Relaxed structures from a DFT study of these cases:
- MoCl5 adsorbed on a full inhibitor layer of hexafluoroacetylacetone (enol) (bound by Hhfac + NH2* → C5HO2F6* + NH3; 1.7 per nm²) on amorphous Si3N4 with 4.3 NH2 and 4.3 NH per nm²
- the reaction N-H* + MoCl5 → N-MoCl4* + HCl at a full inhibitor layer of hexafluoroacetylacetone (enol) (bound by Hhfac + NH2* → C5HO2F6* + NH3; 1.7 per nm²) on amorphous Si3N4 with 4.3 NH2 and 4.3 NH per nm²
- the reaction [C5HF6O2]* + MoCl5 → Cl* + [C5HF6O2]MoCl4 at a full inhibitor layer of hexafluoroacetylacetone (enol) (bound by Hhfac + NH2* → C5HO2F6* + NH3; 1.7 per nm²) on amorphous Si3N4 with 4.3 NH2 and 4.3 NH per nm²
- MoCl5 adsorbed on a full inhibitor layer of hexafluoroacetylacetone (enol) (bound by Hhfac + NH2* → C5HO2F6* + NH3; 1.7 per nm²), less one molecule per cell, on amorphous Si3N4 with 4.3 NH2 and 4.3 NH per nm²
- the reaction N-H* + MoCl5 → N-MoCl4* + HCl at a full inhibitor layer of hexafluoroacetylacetone (enol) (bound by Hhfac + NH2* → C5HO2F6* + NH3; 1.7 per nm²), less one molecule per cell, on amorphous Si3N4 with 4.3 NH2 and 4.3 NH per nm²
- the reaction [C5HF6O2]* + MoCl5 → Cl* + [C5HF6O2]MoCl4 at a full inhibitor layer of hexafluoroacetylacetone (enol) (bound by Hhfac + NH2* → C5HO2F6* + NH3; 1.7 per nm²), less one molecule per cell, on amorphous Si3N4 with 4.3 NH2 and 4.3 NH per nm²

They can include metastable forms and reference structures, such as a clean host or a free molecule. Learned potentials proposed many of the starting structures, and made any amorphous part.

A slab (C10Cl5F12H26MoN44O4Si31, net moment 1 μB), relaxed in r2SCAN+rVV10 with the first 39 atoms held:
133
Lattice="10.7284 0 0 0.5929 10.8538 0 0 0 27.5" pbc="T T F"
H 2.188 4.547 6
H 5.754 2.33 6.18
H 10.494 4.261 6.169
H 3.997 7.335 6.398
H 6.981 8.052 6.417
H 3.483 2.948 6.589
H 6.258 10.457 6.727
H 5.228 4.859 6.786
Si 1.007 4.577 6.898
H 1.956 8.568 7.009
H 10.335 1.802 7.178
N 3.734 6.919 7.282
Si 5.192 1.868 7.478
N 3.711 2.662 7.536
N 8.811 6.255 7.483
H 2.967 10.382 7.474
N 5.474 0.144 7.553
H 8.732 0.884 7.605
H 11.187 8.916 7.608
N 0.959 6.191 7.706
Si 7.428 7.49 7.714
N 8.138 0.096 7.828
Si 4.791 5.75 7.882
Si 2.231 7.385 7.867
N 10.335 8.554 8.019
N 1.193 3.546 8.275
Si 10.277 6.88 8.401
N 3.258 10.443 8.433
Si 10.619 2.415 8.501
N 6.178 6.616 8.522
Si 6.697 0.455 8.707
N 6.376 2.136 8.839
Si 2.889 3.427 8.774
Si 9.291 9.658 8.783
Si 8.696 4.95 8.914
N 7.897 8.588 8.904
N 9.094 3.269 8.985
N 3.942 4.813 9.137
N 2.371 7.853 9.543
Si 2.258 0.798 9.615
N 0.531 1.124 9.558
Si 3.482 9.261 9.633
Si 7.504 3.027 9.833
N 9.8 5.969 9.783
N 7.269 4.736 9.879
N 3.06 2.27 10.012
N 4.981 8.643 10.025
Si 6.643 8.916 10.035
Si 6.422 6.193 10.209
N 7.102 10.528 10.346
N 9.642 10.491 10.328
Si 3.917 5.103 10.829
N 3.426 10.565 10.806
Si 10.527 0.237 10.896
Si 1.952 7.071 11.12
N 7.062 7.578 11.068
N 5.012 6.296 11.229
N 2.296 5.349 11.297
N 7.821 2.458 11.443
Si 10.034 5.736 11.436
Si 8.417 10.318 11.525
Si 3.668 2.456 11.631
N 4.631 3.804 11.606
Si 4.693 7.943 11.63
N 0.958 9.659 11.628
N 10.536 4.108 11.775
N 11.094 7.045 11.792
N 3.035 7.994 12.15
N 4.763 1.276 12.229
Si 4.407 10.711 12.244
N 10.513 1.352 12.261
Si 9.456 2.775 12.261
Si 1.435 4.26 12.408
N 8.933 8.836 12.411
Si 6.487 1.776 12.536
H 5.119 4.002 12.478
N 8.676 5.956 12.464
Si 7.935 7.461 12.495
Si 10.627 8.567 12.488
N 2.227 2.702 12.616
N 5.295 9.276 12.595
N 7.409 0.391 12.892
Si 2.146 9.355 12.858
Si 1.307 1.355 13.168
H 8.59 5.275 13.211
N 2.965 10.826 13.301
H 5.506 9.172 13.58
H 7.864 10.723 13.747
N 6.286 2.947 13.761
O 6.886 7.419 13.847
N 9.114 3.244 13.897
N 0.879 8.833 13.898
H 7.113 3.456 14.048
N 1.289 4.834 14.023
F 4.695 5.575 14.122
H 0.969 5.781 14.18
H 9.937 3.679 14.312
H 8.801 2.51 14.522
H 5.694 2.706 14.542
H 2.026 4.601 14.677
H 0.905 8.263 14.728
C 6.669 6.644 14.883
O 9.574 7.101 14.952
F 4.48 7.523 15.027
C 5.176 6.373 15.086
Cl 0.639 1.529 15.196
O 6.318 10.632 15.408
F 8.919 10.051 15.641
Cl 3.723 2.238 15.673
C 8.974 6.407 15.749
C 7.558 6.127 15.761
F 4.917 5.794 16.259
C 6.651 9.978 16.384
H 7.17 5.517 16.565
C 8.164 9.97 16.738
F 9.663 4.398 16.79
O 3.746 10.328 16.767
C 9.761 5.737 16.9
F 11.042 6.08 16.874
Mo 2.436 1.281 17.27
C 5.796 9.22 17.252
C 4.447 9.4 17.329
F 2.585 7.964 17.438
F 8.539 8.871 17.418
F 7.839 0.183 17.509
H 6.238 8.452 17.869
Cl 0.56 0.278 18.044
Cl 1.697 3.331 17.969
F 9.249 6.083 18.092
C 3.612 8.422 18.167
F 4.327 7.373 18.585
Cl 3.86 1.187 19.007
F 3.111 9.03 19.251

A slab (C5ClF6H25N44O2Si31), relaxed in r2SCAN+rVV10 with the first 39 atoms held:
114
Lattice="10.7284 0 0 0.5929 10.8538 0 0 0 27.5" pbc="T T F"
H 2.188 4.547 6
H 5.754 2.33 6.18
H 10.494 4.261 6.169
H 3.997 7.335 6.398
H 6.981 8.052 6.417
H 3.483 2.948 6.589
H 6.258 10.457 6.727
H 5.228 4.859 6.786
Si 1.007 4.577 6.898
H 1.956 8.568 7.009
H 10.335 1.802 7.178
N 3.734 6.919 7.282
Si 5.192 1.868 7.478
N 3.711 2.662 7.536
N 8.811 6.255 7.483
H 2.967 10.382 7.474
N 5.474 0.144 7.553
H 8.732 0.884 7.605
H 11.187 8.916 7.608
N 0.959 6.191 7.706
Si 7.428 7.49 7.714
N 8.138 0.096 7.828
Si 4.791 5.75 7.882
Si 2.231 7.385 7.867
N 10.335 8.554 8.019
N 1.193 3.546 8.275
Si 10.277 6.88 8.401
N 3.258 10.443 8.433
Si 10.619 2.415 8.501
N 6.178 6.616 8.522
Si 6.697 0.455 8.707
N 6.376 2.136 8.839
Si 2.889 3.427 8.774
Si 9.291 9.658 8.783
Si 8.696 4.95 8.914
N 7.897 8.588 8.904
N 9.094 3.269 8.985
N 3.942 4.813 9.137
N 2.371 7.853 9.543
Si 2.257 0.798 9.615
N 0.533 1.131 9.561
Si 3.481 9.261 9.632
Si 7.501 3.027 9.838
N 9.799 5.969 9.783
N 7.27 4.736 9.883
N 3.066 2.268 10.008
N 4.982 8.645 10.028
Si 6.642 8.915 10.036
Si 6.421 6.192 10.208
N 7.102 10.527 10.349
N 9.644 10.505 10.326
Si 3.916 5.101 10.826
N 3.423 10.563 10.803
Si 10.53 0.25 10.905
Si 1.951 7.07 11.117
N 7.059 7.578 11.074
N 5.011 6.293 11.229
N 2.294 5.348 11.287
Si 10.034 5.732 11.436
N 7.804 2.456 11.455
Si 8.42 10.325 11.518
Si 3.66 2.456 11.631
N 4.633 3.802 11.605
Si 4.687 7.941 11.626
N 0.96 9.661 11.613
N 10.53 4.103 11.776
N 11.094 7.045 11.787
N 4.754 1.27 12.23
N 3.031 7.993 12.151
Si 4.393 10.707 12.241
N 10.511 1.352 12.277
Si 9.453 2.769 12.272
Si 1.436 4.258 12.4
N 8.938 8.843 12.403
Si 6.471 1.774 12.546
H 5.102 4.023 12.479
N 8.682 5.961 12.469
Si 7.944 7.466 12.493
Si 10.632 8.571 12.472
N 2.231 2.708 12.611
N 5.288 9.269 12.607
Si 2.143 9.366 12.849
N 7.403 0.388 12.9
Si 1.302 1.377 13.227
H 8.573 5.268 13.202
N 2.966 10.825 13.303
H 5.416 9.117 13.6
H 7.912 10.693 13.743
N 6.227 2.886 13.82
N 9.08 3.243 13.901
O 6.947 7.44 13.886
N 0.876 8.841 13.885
N 1.296 4.876 14
H 1.03 5.844 14.124
H 7.013 3.4 14.194
F 4.678 5.826 14.166
H 9.911 3.662 14.317
H 8.807 2.48 14.511
H 5.479 2.732 14.478
H 2.002 4.612 14.67
H 0.904 8.257 14.705
C 6.764 6.654 14.919
O 9.676 7.095 14.961
Cl 0.816 1.688 15.212
C 5.276 6.447 15.192
F 4.673 7.642 15.345
C 9.087 6.37 15.736
C 7.67 6.099 15.758
F 5.044 5.727 16.294
H 7.29 5.48 16.558
F 9.789 4.344 16.779
F 0.446 6.014 16.829
C 9.889 5.681 16.869
F 9.397 6.042 18.07

A molecule (C5Cl4F6HMoO2, net moment 1 μB), relaxed in r2SCAN+rVV10:
19
C5Cl4F6HMoO2
O 0.941 1.081 -0.584
C 1.28 -0.063 -0.173
C 0.43 -1.03 0.35
C -0.931 -0.775 0.451
O -1.516 0.29 0.11
C -1.883 -1.838 1.012
F -1.225 -2.941 1.385
F -2.783 -2.177 0.085
F -2.531 -1.355 2.074
C 2.783 -0.336 -0.304
F 3.473 0.578 0.382
F 3.106 -1.547 0.161
F 3.147 -0.266 -1.587
H 0.827 -1.978 0.672
Mo -0.859 2.07 -0.68
Cl -2.951 2.868 -0.65
Cl -1.078 0.966 -2.7
Cl 0.172 3.867 -1.531
Cl -0.403 2.586 1.529

A slab (C5Cl5F6H27MoN45O2Si31, net moment 1 μB), relaxed in r2SCAN+rVV10 with the first 39 atoms held:
122
Lattice="10.7284 0 0 0.5929 10.8538 0 0 0 25" pbc="T T F"
H 2.188 4.547 6
H 5.754 2.33 6.18
H 10.494 4.261 6.169
H 3.997 7.335 6.398
H 6.981 8.052 6.418
H 3.483 2.948 6.589
H 6.258 10.457 6.727
H 5.228 4.859 6.786
Si 1.007 4.577 6.898
H 1.956 8.568 7.009
H 10.335 1.802 7.179
N 3.734 6.919 7.282
Si 5.192 1.868 7.478
N 3.711 2.662 7.536
N 8.811 6.255 7.483
H 2.967 10.382 7.474
N 5.474 0.144 7.553
H 8.732 0.884 7.606
H 11.187 8.916 7.608
N 0.959 6.191 7.706
Si 7.428 7.49 7.714
N 8.138 0.096 7.828
Si 4.791 5.75 7.882
Si 2.231 7.385 7.867
N 10.335 8.554 8.019
N 1.193 3.546 8.275
Si 10.277 6.88 8.401
N 3.258 10.443 8.433
Si 10.619 2.415 8.501
N 6.178 6.616 8.522
Si 6.697 0.455 8.707
N 6.376 2.136 8.839
Si 2.889 3.427 8.774
Si 9.291 9.658 8.783
Si 8.696 4.95 8.914
N 7.897 8.588 8.904
N 9.094 3.269 8.985
N 3.942 4.813 9.137
N 2.371 7.853 9.543
Si 2.251 0.8 9.609
N 0.53 1.128 9.556
Si 3.472 9.267 9.638
Si 7.503 3.026 9.842
N 9.797 5.968 9.785
N 7.27 4.738 9.887
N 3.079 2.257 9.988
Si 6.648 8.909 10.038
N 4.979 8.663 10.058
Si 6.42 6.194 10.214
N 9.643 10.498 10.322
N 7.102 10.52 10.353
Si 3.916 5.097 10.829
N 3.394 10.565 10.812
Si 10.525 0.249 10.901
Si 1.943 7.058 11.109
N 7.059 7.578 11.081
N 5.007 6.294 11.249
N 2.289 5.34 11.271
Si 10.037 5.723 11.441
N 7.807 2.454 11.452
Si 8.424 10.324 11.522
Si 3.67 2.446 11.608
N 4.635 3.796 11.598
Si 4.66 7.944 11.631
N 0.948 9.658 11.62
N 10.53 4.098 11.783
N 11.093 7.04 11.779
N 4.754 1.25 12.198
N 3.008 7.981 12.152
Si 4.368 10.715 12.249
N 10.508 1.347 12.268
Si 9.447 2.764 12.284
Si 1.441 4.241 12.385
N 8.941 8.841 12.404
Si 6.47 1.766 12.547
N 2.224 2.69 12.549
H 5.112 3.982 12.48
N 8.712 5.968 12.499
Si 7.95 7.46 12.508
Si 10.625 8.561 12.464
N 5.193 9.246 12.712
N 7.402 0.382 12.89
Si 2.123 9.357 12.852
Si 1.307 1.386 13.184
H 8.614 5.298 13.257
N 2.937 10.821 13.319
H 4.872 9.083 13.671
N 6.201 2.884 13.794
H 6.245 6.644 13.826
H 7.942 10.717 13.757
N 9.081 3.223 13.907
H 6.372 8.263 13.888
N 0.86 8.815 13.892
N 1.363 4.81 14.003
N 6.914 7.404 13.967
H 6.972 3.42 14.163
H 1.077 5.762 14.185
H 9.881 3.66 14.36
H 8.726 2.501 14.522
H 5.462 2.709 14.466
H 2.113 4.535 14.623
O 0.843 1.759 14.749
H 0.913 8.228 14.71
O 3.64 2.096 15.277
F 9.527 0.276 15.475
Cl 9.406 6.929 15.808
Cl 7.497 9.662 15.828
C 0.939 1.15 15.905
Cl 6.754 5.153 16.056
Cl 4.845 7.735 16.072
Mo 7.181 7.409 16.224
C 3.35 1.482 16.286
C 10.294 0.775 16.447
C 2.052 0.955 16.644
F 5.634 1.666 16.942
F 9.678 1.883 16.913
C 4.435 1.285 17.376
F 10.948 10.743 17.443
H 1.948 0.449 17.593
F 4.506 0.002 17.764
Cl 7.3 7.62 18.446
F 4.127 2.021 18.46

A slab (C5Cl5F6H27MoN45O2Si31, net moment 1 μB), relaxed in r2SCAN+rVV10 with the first 39 atoms held:
122
Lattice="10.7284 0 0 0.5929 10.8538 0 0 0 25" pbc="T T F"
H 2.188 4.547 6
H 5.754 2.33 6.18
H 10.494 4.261 6.169
H 3.997 7.335 6.398
H 6.981 8.052 6.418
H 3.483 2.948 6.589
H 6.258 10.457 6.727
H 5.228 4.859 6.786
Si 1.007 4.577 6.898
H 1.956 8.568 7.009
H 10.335 1.802 7.179
N 3.734 6.919 7.282
Si 5.192 1.868 7.478
N 3.711 2.662 7.536
N 8.811 6.255 7.483
H 2.967 10.382 7.474
N 5.474 0.144 7.553
H 8.732 0.884 7.606
H 11.187 8.916 7.608
N 0.959 6.191 7.706
Si 7.428 7.49 7.714
N 8.138 0.096 7.828
Si 4.791 5.75 7.882
Si 2.231 7.385 7.867
N 10.335 8.554 8.019
N 1.193 3.546 8.275
Si 10.277 6.88 8.401
N 3.258 10.443 8.433
Si 10.619 2.415 8.501
N 6.178 6.616 8.522
Si 6.697 0.455 8.707
N 6.376 2.136 8.839
Si 2.889 3.427 8.774
Si 9.291 9.658 8.783
Si 8.696 4.95 8.914
N 7.897 8.588 8.904
N 9.094 3.269 8.985
N 3.942 4.813 9.137
N 2.371 7.853 9.543
N 0.546 1.134 9.546
Si 2.269 0.799 9.611
Si 3.484 9.258 9.628
Si 7.499 3.028 9.844
N 9.806 5.957 9.788
N 7.273 4.742 9.888
N 3.064 2.274 10.013
N 4.983 8.625 9.995
Si 6.644 8.916 10.045
Si 6.429 6.204 10.223
N 7.102 10.531 10.34
N 9.644 10.53 10.309
Si 3.932 5.099 10.828
N 3.45 10.562 10.794
Si 10.535 0.261 10.879
Si 1.962 7.087 11.107
N 7.04 7.588 11.1
N 5.014 6.293 11.243
N 2.317 5.365 11.318
N 7.807 2.468 11.463
Si 10.026 5.759 11.454
Si 8.424 10.336 11.506
Si 3.669 2.463 11.633
N 4.66 3.795 11.588
Si 4.7 7.949 11.625
N 0.982 9.672 11.57
N 11.107 7.06 11.767
N 10.535 4.139 11.872
N 3.032 8.01 12.123
N 4.752 1.272 12.22
N 10.523 1.368 12.244
Si 9.448 2.766 12.29
N 8.952 8.861 12.348
Si 4.398 10.711 12.25
Si 1.468 4.294 12.404
Si 10.627 8.6 12.407
H 5.115 4.01 12.472
N 8.716 6.029 12.517
Si 6.466 1.77 12.558
N 2.228 2.75 12.612
Si 7.907 7.519 12.563
N 5.272 9.285 12.578
Si 2.138 9.362 12.844
N 7.4 0.383 12.889
Si 1.311 1.394 13.174
H 8.54 5.327 13.226
N 2.936 10.845 13.27
H 5.729 9.117 13.47
H 7.916 10.701 13.742
N 0.817 8.886 13.844
N 6.202 2.826 13.856
N 9.033 3.135 13.932
H 0.702 5.814 14.003
N 7.04 7.659 14.041
N 1.387 5.06 14.056
H 6.961 3.343 14.271
H 6.387 6.942 14.334
H 8.704 2.342 14.471
H 5.447 2.595 14.492
H 9.785 3.555 14.461
H 0.978 4.358 14.676
Cl 4.341 4.988 14.734
H 0.861 8.337 14.69
O 0.808 1.686 14.753
H 7.546 8.004 14.845
O 3.646 1.804 15.168
Cl 3.438 8.01 15.335
F 9.429 0.203 15.539
F 5.852 10.363 15.663
C 0.939 0.923 15.824
C 3.394 0.926 15.971
Mo 2.701 5.861 16.002
C 2.083 0.488 16.393
Cl 0.605 6.769 16.416
C 10.315 0.631 16.454
C 4.627 0.241 16.613
Cl 1.971 3.857 16.905
F 5.496 1.161 17.045
F 9.814 1.77 16.975
H 2.601 10.674 17.239
F 10.976 10.577 17.426
F 4.929 10.282 17.63
Cl 3.742 6.28 17.965

A slab (C5Cl5F6H27MoN45O2Si31, net moment 1 μB), relaxed in r2SCAN+rVV10 with the first 39 atoms held:
122
Lattice="10.7284 0 0 0.5929 10.8538 0 0 0 25" pbc="T T F"
H 2.188 4.547 6
H 5.754 2.33 6.18
H 10.494 4.261 6.169
H 3.997 7.335 6.398
H 6.981 8.052 6.418
H 3.483 2.948 6.589
H 6.258 10.457 6.727
H 5.228 4.859 6.786
Si 1.007 4.577 6.898
H 1.956 8.568 7.009
H 10.335 1.802 7.179
N 3.734 6.919 7.282
Si 5.192 1.868 7.478
N 3.711 2.662 7.536
N 8.811 6.255 7.483
H 2.967 10.382 7.474
N 5.474 0.144 7.553
H 8.732 0.884 7.606
H 11.187 8.916 7.608
N 0.959 6.191 7.706
Si 7.428 7.49 7.714
N 8.138 0.096 7.828
Si 4.791 5.75 7.882
Si 2.231 7.385 7.867
N 10.335 8.554 8.019
N 1.193 3.546 8.275
Si 10.277 6.88 8.401
N 3.258 10.443 8.433
Si 10.619 2.415 8.501
N 6.178 6.616 8.522
Si 6.697 0.455 8.707
N 6.376 2.136 8.839
Si 2.889 3.427 8.774
Si 9.291 9.658 8.783
Si 8.696 4.95 8.914
N 7.897 8.588 8.904
N 9.094 3.269 8.985
N 3.942 4.813 9.137
N 2.371 7.853 9.543
Si 2.252 0.8 9.609
N 0.531 1.129 9.555
Si 3.473 9.266 9.638
Si 7.502 3.025 9.843
N 9.796 5.968 9.786
N 7.27 4.739 9.887
N 3.078 2.257 9.988
Si 6.649 8.91 10.038
N 4.98 8.662 10.056
Si 6.42 6.194 10.215
N 9.642 10.501 10.321
N 7.102 10.521 10.352
Si 3.916 5.096 10.828
N 3.396 10.565 10.81
Si 10.525 0.251 10.899
Si 1.944 7.058 11.108
N 7.057 7.579 11.083
N 5.008 6.294 11.248
N 2.29 5.34 11.271
Si 10.036 5.725 11.442
N 7.806 2.454 11.454
Si 8.424 10.326 11.521
Si 3.67 2.446 11.609
N 4.636 3.796 11.597
Si 4.662 7.943 11.63
N 0.948 9.658 11.612
N 10.53 4.099 11.785
N 11.094 7.04 11.777
N 3.01 7.981 12.15
N 4.755 1.25 12.197
Si 4.37 10.715 12.248
N 10.51 1.347 12.266
Si 9.448 2.764 12.285
Si 1.441 4.243 12.386
N 8.943 8.843 12.401
H 5.109 3.984 12.481
N 8.713 5.972 12.503
Si 7.95 7.463 12.511
Si 10.626 8.563 12.459
Si 6.47 1.767 12.55
N 2.226 2.693 12.552
N 5.193 9.246 12.711
Si 2.124 9.359 12.843
N 7.401 0.382 12.891
Si 1.31 1.386 13.183
H 8.611 5.3 13.259
N 2.938 10.82 13.316
H 4.873 9.083 13.67
N 6.198 2.88 13.8
H 6.248 6.656 13.844
H 7.945 10.719 13.759
N 9.082 3.221 13.907
H 6.378 8.276 13.89
N 0.862 8.821 13.885
N 1.361 4.815 14.003
N 6.919 7.417 13.975
H 6.964 3.421 14.171
H 1.064 5.764 14.182
H 9.881 3.657 14.362
H 8.721 2.502 14.522
H 5.461 2.698 14.472
H 2.114 4.553 14.624
H 0.917 8.238 14.705
O 0.852 1.755 14.751
O 3.644 2.039 15.287
F 9.525 0.263 15.403
Cl 9.411 7.034 15.78
C 0.933 1.11 15.89
Cl 7.488 9.69 15.858
Cl 4.851 7.712 16.047
Cl 6.848 5.148 16.072
Mo 7.181 7.426 16.237
C 3.339 1.434 16.297
C 10.283 0.717 16.404
C 2.039 0.899 16.634
F 9.664 1.804 16.912
F 5.604 1.659 17.005
C 4.403 1.262 17.412
F 10.926 10.641 17.36
H 1.926 0.373 17.572
F 5.078 10.837 17.814
F 4.055 2.002 18.483
Cl 7.231 7.596 18.461

A slab (C5Cl5F6H27MoN45O2Si31, net moment 1 μB), relaxed in r2SCAN+rVV10 with the first 39 atoms held:
122
Lattice="10.7284 0 0 0.5929 10.8538 0 0 0 25" pbc="T T F"
H 2.188 4.547 6
H 5.754 2.33 6.18
H 10.494 4.261 6.169
H 3.997 7.335 6.398
H 6.981 8.052 6.418
H 3.483 2.948 6.589
H 6.258 10.457 6.727
H 5.228 4.859 6.786
Si 1.007 4.577 6.898
H 1.956 8.568 7.009
H 10.335 1.802 7.179
N 3.734 6.919 7.282
Si 5.192 1.868 7.478
N 3.711 2.662 7.536
N 8.811 6.255 7.483
H 2.967 10.382 7.474
N 5.474 0.144 7.553
H 8.732 0.884 7.606
H 11.187 8.916 7.608
N 0.959 6.191 7.706
Si 7.428 7.49 7.714
N 8.138 0.096 7.828
Si 4.791 5.75 7.882
Si 2.231 7.385 7.867
N 10.335 8.554 8.019
N 1.193 3.546 8.275
Si 10.277 6.88 8.401
N 3.258 10.443 8.433
Si 10.619 2.415 8.501
N 6.178 6.616 8.522
Si 6.697 0.455 8.707
N 6.376 2.136 8.839
Si 2.889 3.427 8.774
Si 9.291 9.658 8.783
Si 8.696 4.95 8.914
N 7.897 8.588 8.904
N 9.094 3.269 8.985
N 3.942 4.813 9.137
N 2.371 7.853 9.543
Si 2.257 0.797 9.612
N 0.535 1.134 9.559
Si 3.468 9.264 9.638
Si 7.495 3.027 9.848
N 9.792 5.977 9.783
N 7.27 4.746 9.887
N 3.082 2.257 9.987
N 4.977 8.641 9.981
Si 6.629 8.935 10.012
Si 6.413 6.199 10.224
N 7.105 10.533 10.344
N 9.65 10.505 10.308
Si 3.915 5.087 10.826
N 3.4 10.563 10.816
Si 10.527 0.253 10.895
Si 1.984 7.071 11.116
N 6.96 7.639 11.144
N 5.001 6.282 11.232
N 2.296 5.345 11.275
Si 10.042 5.741 11.436
N 7.784 2.455 11.465
Si 8.435 10.31 11.5
Si 3.652 2.44 11.614
N 4.629 3.786 11.607
Si 4.754 7.952 11.614
N 0.96 9.666 11.619
N 10.524 4.113 11.786
N 0.396 7.034 11.778
N 3.071 8.02 12.134
N 4.727 1.247 12.218
N 10.468 1.351 12.261
Si 9.43 2.783 12.277
N 8.973 8.828 12.345
Si 4.331 10.713 12.291
Si 1.442 4.25 12.386
Si 10.649 8.553 12.445
N 2.197 2.683 12.541
H 5.078 4.005 12.493
N 8.682 5.99 12.451
Si 7.934 7.487 12.537
Si 6.433 1.752 12.553
N 5.219 9.276 12.68
H 6.179 9.577 12.827
N 7.291 0.297 12.868
Si 2.137 9.354 12.855
Si 1.266 1.391 13.181
H 8.555 5.289 13.177
N 2.899 10.84 13.332
N 6.204 2.827 13.841
H 8.115 10.823 13.794
N 9.053 3.273 13.888
N 0.873 8.792 13.881
N 1.408 4.816 14.002
H 6.09 7.954 13.982
N 7.026 7.539 14.061
H 6.917 3.466 14.154
H 1.219 5.788 14.196
H 9.85 3.712 14.343
H 8.653 2.598 14.526
H 5.406 2.761 14.459
H 2.108 4.438 14.628
O 0.751 1.787 14.719
H 0.933 8.179 14.679
F 9.531 0.124 15.41
O 3.342 2.713 15.522
Cl 9.57 6.552 15.461
Cl 5.28 0.083 15.606
C 0.793 1.303 15.933
Mo 7.364 7.106 15.875
H 5.427 9.744 15.895
Cl 5.092 7.656 16.314
C 10.167 0.769 16.393
Cl 6.881 4.954 16.352
C 3.035 2.133 16.545
C 1.819 1.389 16.805
F 9.382 1.808 16.754
Cl 8.019 8.753 17.259
F 10.862 10.804 17.442
F 5.173 2.678 17.46
H 1.685 0.961 17.788
C 3.952 2.275 17.789
F 4.049 1.132 18.484
F 3.411 3.201 18.61

A slab (C5Cl4F6H26MoN45O2Si31, net moment 1 μB), relaxed in r2SCAN+rVV10 with the first 39 atoms held:
120
Lattice="10.7284 0 0 0.5929 10.8538 0 0 0 25" pbc="T T F"
H 2.188 4.547 6
H 5.754 2.33 6.18
H 10.494 4.261 6.169
H 3.997 7.335 6.398
H 6.981 8.052 6.418
H 3.483 2.948 6.589
H 6.258 10.457 6.727
H 5.228 4.859 6.786
Si 1.007 4.577 6.898
H 1.956 8.568 7.009
H 10.335 1.802 7.179
N 3.734 6.919 7.282
Si 5.192 1.868 7.478
N 3.711 2.662 7.536
N 8.811 6.255 7.483
H 2.967 10.382 7.474
N 5.474 0.144 7.553
H 8.732 0.884 7.606
H 11.187 8.916 7.608
N 0.959 6.191 7.706
Si 7.428 7.49 7.714
N 8.138 0.096 7.828
Si 4.791 5.75 7.882
Si 2.231 7.385 7.867
N 10.335 8.554 8.019
N 1.193 3.546 8.275
Si 10.277 6.88 8.401
N 3.258 10.443 8.433
Si 10.619 2.415 8.501
N 6.178 6.616 8.522
Si 6.697 0.455 8.707
N 6.376 2.136 8.839
Si 2.889 3.427 8.774
Si 9.291 9.658 8.783
Si 8.696 4.95 8.914
N 7.897 8.588 8.904
N 9.094 3.269 8.985
N 3.942 4.813 9.137
N 2.371 7.853 9.543
Si 2.254 0.798 9.614
N 0.53 1.126 9.557
Si 3.477 9.264 9.633
Si 7.502 3.023 9.844
N 9.802 5.964 9.783
N 7.271 4.735 9.889
N 3.078 2.259 9.993
N 4.979 8.646 10.03
Si 6.645 8.91 10.037
Si 6.421 6.191 10.206
N 9.637 10.495 10.331
N 7.098 10.523 10.351
Si 3.917 5.101 10.829
N 3.408 10.562 10.812
Si 10.52 0.251 10.902
Si 1.95 7.066 11.107
N 7.075 7.564 11.055
N 2.291 5.346 11.276
N 5.012 6.297 11.251
Si 10.047 5.731 11.438
N 7.804 2.455 11.46
Si 8.41 10.326 11.53
Si 3.667 2.449 11.617
N 4.632 3.801 11.604
Si 4.666 7.952 11.62
N 0.944 9.666 11.632
N 10.531 4.101 11.784
N 11.098 7.051 11.768
N 3.018 7.991 12.147
N 4.753 1.263 12.219
N 10.506 1.351 12.266
Si 9.448 2.768 12.283
Si 4.384 10.711 12.253
Si 1.44 4.245 12.387
N 8.924 8.84 12.417
H 5.1 3.996 12.488
N 8.748 5.993 12.516
Si 7.927 7.457 12.499
Si 10.618 8.563 12.466
Si 6.466 1.78 12.566
N 2.219 2.693 12.558
N 5.27 9.264 12.617
N 7.395 0.388 12.908
Si 2.13 9.354 12.854
Si 1.307 1.38 13.183
H 8.576 5.282 13.219
N 2.943 10.819 13.32
H 5.947 6.733 13.519
H 5.355 9.124 13.619
N 6.197 2.893 13.823
H 7.92 10.71 13.765
N 9.075 3.231 13.907
N 6.793 7.205 13.857
N 0.864 8.803 13.893
N 1.356 4.826 14.005
H 1.086 5.791 14.146
H 6.962 3.424 14.214
H 9.884 3.657 14.354
H 8.732 2.497 14.515
H 5.435 2.724 14.469
H 2.144 4.602 14.599
O 0.789 1.728 14.739
H 0.941 8.196 14.695
O 3.582 2.124 15.244
F 9.488 0.234 15.552
Cl 4.45 6.786 15.56
Mo 6.733 7.351 15.718
Cl 8.961 7.946 15.755
C 0.894 1.185 15.923
C 3.273 1.658 16.325
Cl 6.123 9.482 16.259
C 10.255 0.803 16.485
C 2.001 1.085 16.694
Cl 7.154 5.403 16.782
F 9.616 1.921 16.896
F 5.549 1.829 17.011
C 4.301 1.789 17.48
F 10.936 10.829 17.528
H 1.896 0.648 17.676
F 4.067 2.937 18.139
F 4.215 0.785 18.366
